Relaxed structures from a DFT study of these cases:
- (2,4-dimethylpentadienyl)(ethylcyclopentadienyl)ruthenium adsorbed on bare Mo(110)
- the reaction Ru(EtCp)(dmpd) → C14H19Ru* + H* (by C-H scission; Ru(EtCp)(dmpd) = (2,4-dimethylpentadienyl)(ethylcyclopentadienyl)ruthenium) on bare Mo(110)
- the reaction Ru(EtCp)(dmpd) → Ru(EtCp)* + dmpd* (Ru(EtCp)(dmpd) = (2,4-dimethylpentadienyl)(ethylcyclopentadienyl)ruthenium) on bare Mo(110)
- the reaction Ru(EtCp)(dmpd) → Ru(dmpd)* + EtCp* (Ru(EtCp)(dmpd) = (2,4-dimethylpentadienyl)(ethylcyclopentadienyl)ruthenium) on bare Mo(110)

They can include metastable forms and reference structures, such as a clean host or a free molecule. Learned potentials proposed many of the starting structures, and made any amorphous part.

A slab (C14H20Mo64Ru), relaxed in r2SCAN+rVV10 with the first 32 atoms held:
99
Lattice="10.8912 0 0 -3.6304 10.2683 0 0 0 27.5" pbc="T T F"
Mo 0.908 1.284 6
Mo 3.63 1.284 6
Mo 6.353 1.284 6
Mo 9.076 1.284 6
Mo 0 3.851 6
Mo 2.723 3.851 6
Mo 5.446 3.851 6
Mo 8.168 3.851 6
Mo -0.908 6.418 6
Mo 1.815 6.418 6
Mo 4.538 6.418 6
Mo 7.261 6.418 6
Mo -1.815 8.985 6
Mo 0.908 8.985 6
Mo 3.63 8.985 6
Mo 6.353 8.985 6
Mo 0 0 8.223
Mo 2.723 0 8.223
Mo 5.446 0 8.223
Mo 8.168 0 8.223
Mo -0.908 2.567 8.223
Mo 1.815 2.567 8.223
Mo 4.538 2.567 8.223
Mo 7.261 2.567 8.223
Mo -1.815 5.134 8.223
Mo 0.908 5.134 8.223
Mo 3.63 5.134 8.223
Mo 6.353 5.134 8.223
Mo -2.723 7.701 8.223
Mo 0 7.701 8.223
Mo 2.723 7.701 8.223
Mo 5.446 7.701 8.223
Mo 0.92 1.279 10.444
Mo 6.35 1.28 10.449
Mo 9.076 1.286 10.448
Mo 2.719 3.844 10.443
Mo 5.424 3.841 10.436
Mo 8.174 3.843 10.426
Mo 4.534 6.431 10.44
Mo 3.618 8.99 10.423
Mo 6.387 9.005 10.421
Mo 3.623 1.272 10.458
Mo -0.017 3.853 10.462
Mo -0.932 6.437 10.484
Mo 1.816 6.412 10.465
Mo 7.279 6.418 10.474
Mo -1.789 8.971 10.461
Mo 0.931 8.965 10.473
Mo 0.03 0.024 12.549
Mo 0.89 5.1 12.515
Mo 5.412 7.833 12.519
Mo 2.73 0.01 12.576
Mo 5.455 0.006 12.578
Mo 8.166 0.006 12.561
Mo 4.588 2.521 12.569
Mo 7.285 2.537 12.598
Mo 1.878 2.58 12.621
Mo 9.975 2.556 12.557
Mo 6.405 4.99 12.608
Mo 8.128 7.677 12.693
Mo -1.782 5.115 12.759
Mo 3.7 5.111 12.79
Mo 0.022 7.717 12.755
Mo 2.683 7.669 12.783
C 2.1 4.306 14.356
Ru 6.059 6.479 14.383
C -1.625 6.852 14.547
H 1.174 4.86 14.631
H 1.94 3.249 14.697
H -0.757 7.477 14.811
C 1.471 7.51 14.819
C 3.334 4.832 14.963
C 2.924 7.485 15.001
C -1.6 5.449 15.052
C 3.657 6.232 15.06
C 8.002 7.432 15.118
H -0.682 4.885 15.184
H 0.964 6.623 15.19
H 1.05 8.413 15.262
H -2.942 8.496 15.323
H 7.121 2.726 15.385
H 4.138 2.867 15.375
H 8.872 2.548 15.526
H 3.073 9.582 15.495
H 4.605 8.72 15.603
H 4.57 6.351 15.706
C 4.146 3.877 15.804
C 3.529 8.631 15.784
H 5.189 4.198 15.869
C 8.221 5.262 15.962
C 7.959 2.734 16.096
C 7.466 6.453 16.051
H 7.818 1.902 16.789
H 3.733 3.812 16.82
C 8.024 4.068 16.837
H 6.841 6.691 16.907
H 3.362 8.486 16.862
H 7.117 4.21 17.432
H 8.857 4.027 17.552
